Relaxed crystal structures

MnFeO4 (I41md), relaxed in r2SCAN+U:
{"group": "I4_1md", "cell": {"a": 6.343, "c": 5.723}, "sites": [["Fe", "4a", 0, 0, 0], ["Mn", "4a", 0, 0, 0.4998], ["O", "8b", 0, 0.3032, 0.4993], ["O", "8b", 0, 0.3144, 0.0008]]}

Ca2CoFeO6 (R-3), relaxed in r2SCAN+U:
{"group": "R-3", "cell": {"a": 5.363, "c": 12.735}, "sites": [["Ca", "6c", 0, 0, 0.2498], ["Fe", "3a", 0, 0, 0], ["Co", "3b", 0, 0, 0.5], ["O", "18f", 0.5677, 0.0075, 0.2504]]}

Ca2CoFeO6 (P-1), relaxed in r2SCAN+U:
{"group": "P-1", "cell": {"a": 5.253, "b": 5.286, "c": 5.347, "alpha": 59.97, "beta": 60.62, "gamma": 61.26}, "sites": [["Ca", "2i", 0.2426, 0.2497, 0.2584], ["Fe", "1a", 0, 0, 0], ["Co", "1h", 0.5, 0.5, 0.5], ["O", "2i", 0.7952, 0.1969, 0.2859], ["O", "2i", 0.3178, 0.7606, 0.1656], ["O", "2i", 0.2096, 0.3015, 0.7067]]}

Cd2CoFeO6 (R-3), relaxed in r2SCAN+U:
{"group": "R-3", "cell": {"a": 5.307, "c": 12.816}, "sites": [["Cd", "6c", 0, 0, 0.2511], ["Co", "3a", 0, 0, 0], ["Fe", "3b", 0, 0, 0.5], ["O", "18f", 0.0005, 0.4147, 0.7494]]}

Cd2CoFeO6 (P-1), relaxed in r2SCAN+U:
{"group": "P-1", "cell": {"a": 5.368, "b": 5.328, "c": 5.224, "alpha": 60.07, "beta": 60.76, "gamma": 60.4}, "sites": [["Cd", "2i", 0.2482, 0.2645, 0.238], ["Fe", "1a", 0, 0, 0], ["Co", "1h", 0.5, 0.5, 0.5], ["O", "2i", 0.7519, 0.1388, 0.3441], ["O", "2i", 0.3289, 0.6947, 0.2031], ["O", "2i", 0.1691, 0.3096, 0.8062]]}

Ca2CoFeO6 (I4/m), relaxed in r2SCAN+U:
{"group": "I4/m", "cell": {"a": 5.322, "c": 7.548}, "sites": [["Ca", "4d", 0, 0.5, 0.25], ["Co", "2a", 0, 0, 0], ["Fe", "2b", 0, 0, 0.5], ["O", "4e", 0, 0, 0.2381], ["O", "8h", 0.3131, 0.2051, 0]]}

Ca2CoFeO6 (P-1), relaxed in HSE06:
{"group": "P-1", "cell": {"a": 5.25, "b": 5.268, "c": 5.33, "alpha": 59.71, "beta": 60.34, "gamma": 61.2}, "sites": [["Ca", "2i", 0.2418, 0.2513, 0.2579], ["Fe", "1a", 0, 0, 0], ["Co", "1h", 0.5, 0.5, 0.5], ["O", "2i", 0.8008, 0.1976, 0.279], ["O", "2i", 0.312, 0.7618, 0.1645], ["O", "2i", 0.2096, 0.2935, 0.7111]]}
